Relaxed surfaces of SeSc5Bi4 (I4/m)

Miller indices refer to the conventional cell with roughly a = 9.3 Å, c = 5.9 Å. A slab's termination, or an adsorbate's site, needn't be the most stable one. Unless it was free, the lattice is the bulk crystal's, which may come from another functional.

A (001) slab with O added as an adsorbate (12 Bi, 1 O, 15 Sc and 3 Se atoms), relaxed in RPBE with the first 20 atoms held:
31
Lattice="9.4521 0 0 0 9.4521 0 0 0 20.9124" pbc="T T F"
Bi 3.811 1.875 5.983
Bi 7.577 3.811 5.983
Bi 1.875 5.641 5.983
Bi 5.641 7.577 5.983
Se 0 0 6.301
Sc 6.726 0.942 6.344
Sc 0.942 2.727 6.344
Sc 8.51 6.726 6.344
Sc 2.727 8.51 6.344
Sc 4.726 4.726 6.491
Sc 0 0 9.206
Bi 6.569 0.894 9.206
Sc 3.771 2.014 9.206
Bi 0.894 2.883 9.206
Sc 7.438 3.771 9.206
Se 4.726 4.726 9.206
Sc 2.014 5.681 9.206
Bi 8.558 6.569 9.206
Sc 5.681 7.438 9.206
Bi 2.883 8.558 9.206
O 5.756 6.96 11.19
Sc 4.915 5.223 11.787
Sc 7.504 7.431 11.929
Sc 6.878 1.524 12.115
Sc 0.968 2.941 12.078
Sc 2.56 8.673 12.13
Se 9.381 0.235 12.151
Bi 3.839 2.155 12.418
Bi 1.968 5.776 12.376
Bi 7.69 4.328 12.502
Bi 5.166 9.162 13.821

A (001) slab with O added as an adsorbate (12 Bi, 1 O, 15 Sc and 3 Se atoms), relaxed in RPBE with the first 20 atoms held:
31
Lattice="9.4521 0 0 0 9.4521 0 0 0 20.9124" pbc="T T F"
Bi 3.811 1.875 5.983
Bi 7.577 3.811 5.983
Bi 1.875 5.641 5.983
Bi 5.641 7.577 5.983
Se 0 0 6.301
Sc 6.726 0.942 6.344
Sc 0.942 2.727 6.344
Sc 8.51 6.726 6.344
Sc 2.727 8.51 6.344
Sc 4.726 4.726 6.491
Sc 0 0 9.206
Bi 6.569 0.894 9.206
Sc 3.771 2.014 9.206
Bi 0.894 2.883 9.206
Sc 7.438 3.771 9.206
Se 4.726 4.726 9.206
Sc 2.014 5.681 9.206
Bi 8.558 6.569 9.206
Sc 5.681 7.438 9.206
Bi 2.883 8.558 9.206
Sc 4.543 5.062 11.863
Sc 6.925 0.769 12.026
Se 9.33 9.202 11.992
Sc 8.337 6.604 12.058
Sc 1.157 2.411 12.168
Sc 2.611 8.736 12.175
Bi 7.544 3.726 12.447
Bi 1.708 5.596 12.434
Bi 5.543 7.69 12.515
O 2.353 1.081 12.913
Bi 4.669 2.371 12.94

A (001) slab (12 Bi, 15 Sc and 3 Se atoms), relaxed in RPBE with the first 20 atoms held:
30
Lattice="9.4521 0 0 0 9.4521 0 0 0 20.9124" pbc="T T F"
Bi 3.811 1.875 5.983
Bi 7.577 3.811 5.983
Bi 1.875 5.641 5.983
Bi 5.641 7.577 5.983
Se 0 0 6.301
Sc 6.726 0.942 6.344
Sc 0.942 2.727 6.344
Sc 8.51 6.726 6.344
Sc 2.727 8.51 6.344
Sc 4.726 4.726 6.491
Sc 0 0 9.206
Bi 6.569 0.894 9.206
Sc 3.771 2.014 9.206
Bi 0.894 2.883 9.206
Sc 7.438 3.771 9.206
Se 4.726 4.726 9.206
Sc 2.014 5.681 9.206
Bi 8.558 6.569 9.206
Sc 5.681 7.438 9.206
Bi 2.883 8.558 9.206
Sc 4.739 4.73 11.919
Sc 6.719 0.953 12.068
Sc 0.945 2.723 12.068
Sc 8.522 6.732 12.068
Sc 2.74 8.503 12.069
Se 0.003 9.45 12.108
Bi 3.814 1.88 12.433
Bi 7.587 3.816 12.436
Bi 1.887 5.642 12.432
Bi 5.656 7.582 12.43

A (001) slab with CO added as an adsorbate (12 Bi, 1 C, 1 O, 15 Sc and 3 Se atoms), relaxed in RPBE with the first 20 atoms held:
32
Lattice="9.4521 0 0 0 9.4521 0 0 0 20.9124" pbc="T T F"
Bi 3.811 1.875 5.983
Bi 7.577 3.811 5.983
Bi 1.875 5.641 5.983
Bi 5.641 7.577 5.983
Se 0 0 6.301
Sc 6.726 0.942 6.344
Sc 0.942 2.727 6.344
Sc 8.51 6.726 6.344
Sc 2.727 8.51 6.344
Sc 4.726 4.726 6.491
Sc 0 0 9.206
Bi 6.569 0.894 9.206
Sc 3.771 2.014 9.206
Bi 0.894 2.883 9.206
Sc 7.438 3.771 9.206
Se 4.726 4.726 9.206
Sc 2.014 5.681 9.206
Bi 8.558 6.569 9.206
Sc 5.681 7.438 9.206
Bi 2.883 8.558 9.206
Sc 4.725 4.726 12
Se 9.451 -0.001 12.11
Sc 6.735 0.948 12.07
Sc 0.947 2.715 12.07
Sc 8.502 6.735 12.07
Sc 2.715 8.503 12.07
Bi 3.809 1.853 12.424
Bi 7.597 3.81 12.423
Bi 1.852 5.641 12.424
Bi 5.64 7.598 12.423
C 4.727 4.723 14.28
O 4.727 4.723 15.434

A (001) slab with CO added as an adsorbate (12 Bi, 1 C, 1 O, 15 Sc and 3 Se atoms), relaxed in RPBE with the first 20 atoms held:
32
Lattice="9.4521 0 0 0 9.4521 0 0 0 20.9124" pbc="T T F"
Bi 3.811 1.875 5.983
Bi 7.577 3.811 5.983
Bi 1.875 5.641 5.983
Bi 5.641 7.577 5.983
Se 0 0 6.301
Sc 6.726 0.942 6.344
Sc 0.942 2.727 6.344
Sc 8.51 6.726 6.344
Sc 2.727 8.51 6.344
Sc 4.726 4.726 6.491
Sc 0 0 9.206
Bi 6.569 0.894 9.206
Sc 3.771 2.014 9.206
Bi 0.894 2.883 9.206
Sc 7.438 3.771 9.206
Se 4.726 4.726 9.206
Sc 2.014 5.681 9.206
Bi 8.558 6.569 9.206
Sc 5.681 7.438 9.206
Bi 2.883 8.558 9.206
Sc 4.577 4.736 11.918
Se 0.137 9.339 11.936
Sc 8.555 6.83 12.062
Sc 2.794 8.476 12.075
Sc 6.974 1.081 12.253
Sc 0.824 2.639 12.284
Bi 7.46 4.059 12.273
Bi 3.827 1.858 12.387
Bi 1.824 5.631 12.445
Bi 5.678 7.609 12.405
C 8.408 1.876 13.697
O 9.412 2.2 14.325
